Relaxed structures: Fm-3m RbF(100) on R-3m NaErS2(10-14)

2 cells of RbF(100) on 1 of NaErS2(10-14), with [011] along [1-210]; the film is strained by +0.7% and −0.9% in the plane and +0.3% along its normal. The learned potential PET-MAD placed the film on the substrate, for up to three pairs of terminations. DFT then relaxed up to 6 Å on each side of the interface, with the rest of the substrate held and the rest of the film rigid, and the same atoms of each slab alone.

The interface (7 Er, 14 F, 7 Na, 14 Rb and 14 S atoms), relaxed in r2SCAN+rVV10:
56
Lattice="3.914 0 0 0 7.9543 0 0 0 50.4" pbc="T T F"
S 1.96 6.401 6.675
Na 0.003 4.329 6.801
S 1.958 2.152 6.882
Er 0.001 0.222 6.969
S 0 0.381 9.614
Er 1.957 2.307 9.615
Na 1.956 6.241 9.607
S 3.913 4.182 9.707
S 1.957 2.354 12.382
Na 0 0.251 12.461
Er 0 4.228 12.461
S 1.957 6.102 12.541
S 0 4.28 15.172
S 0 0.073 15.33
Na 1.957 2.177 15.251
Er 1.957 6.154 15.251
Er 0 0.125 18.04
Na 0 4.103 18.04
S 1.957 6.206 17.961
S 1.957 1.999 18.119
S 0 0.184 20.737
Er 1.957 2.066 20.845
Na 1.957 6.01 20.856
S 0 3.912 20.96
Na 0.001 7.892 23.499
S 1.957 2.09 23.582
Er 0.001 4.024 23.716
S 1.958 5.845 23.705
F 0 3.908 25.942
Rb 1.959 1.875 26.727
Rb 1.959 6 26.809
F 0.002 7.924 27.043
F 1.949 2.041 29.642
Rb 3.906 3.962 29.682
F 1.949 5.892 29.674
Rb 3.906 7.949 29.697
Rb 1.944 1.977 32.47
F 3.901 3.966 32.47
Rb 1.944 5.954 32.47
F 3.901 7.943 32.47
F 1.944 1.977 35.274
Rb 3.901 3.966 35.274
F 1.944 5.954 35.274
Rb 3.901 7.943 35.274
Rb 1.944 1.977 38.077
F 3.901 3.966 38.077
Rb 1.944 5.954 38.077
F 3.901 7.943 38.077
F 1.946 1.984 40.909
Rb 3.909 3.974 40.876
F 1.946 5.961 40.909
Rb 3.909 7.951 40.876
F 3.9 3.967 43.633
F 3.9 7.944 43.633
Rb 1.943 1.979 43.688
Rb 1.943 5.956 43.688

The strained slab of Fm-3m RbF(100) alone (14 F and 14 Rb atoms), relaxed in r2SCAN+rVV10:
28
Lattice="3.914 0 0 0 7.9543 0 0 0 30.24" pbc="T T F"
Rb 1.935 1.983 6.705
Rb 1.935 5.96 6.705
F 3.892 3.971 6.76
F 3.892 7.949 6.76
F 1.935 1.984 9.49
Rb 3.892 3.971 9.521
F 1.935 5.961 9.49
Rb 3.892 7.948 9.521
Rb 1.936 1.982 12.318
F 3.893 3.97 12.318
Rb 1.936 5.959 12.318
F 3.893 7.947 12.318
F 1.936 1.982 15.121
Rb 3.893 3.97 15.121
F 1.936 5.959 15.121
Rb 3.893 7.947 15.121
Rb 1.936 1.982 17.924
F 3.893 3.97 17.924
Rb 1.936 5.959 17.924
F 3.893 7.947 17.924
Rb 3.901 0.002 20.723
Rb 3.901 3.979 20.723
F 1.938 1.989 20.756
F 1.938 5.966 20.756
Rb 1.936 1.984 23.535
F 3.892 3.971 23.48
Rb 1.936 5.961 23.535
F 3.892 7.949 23.48
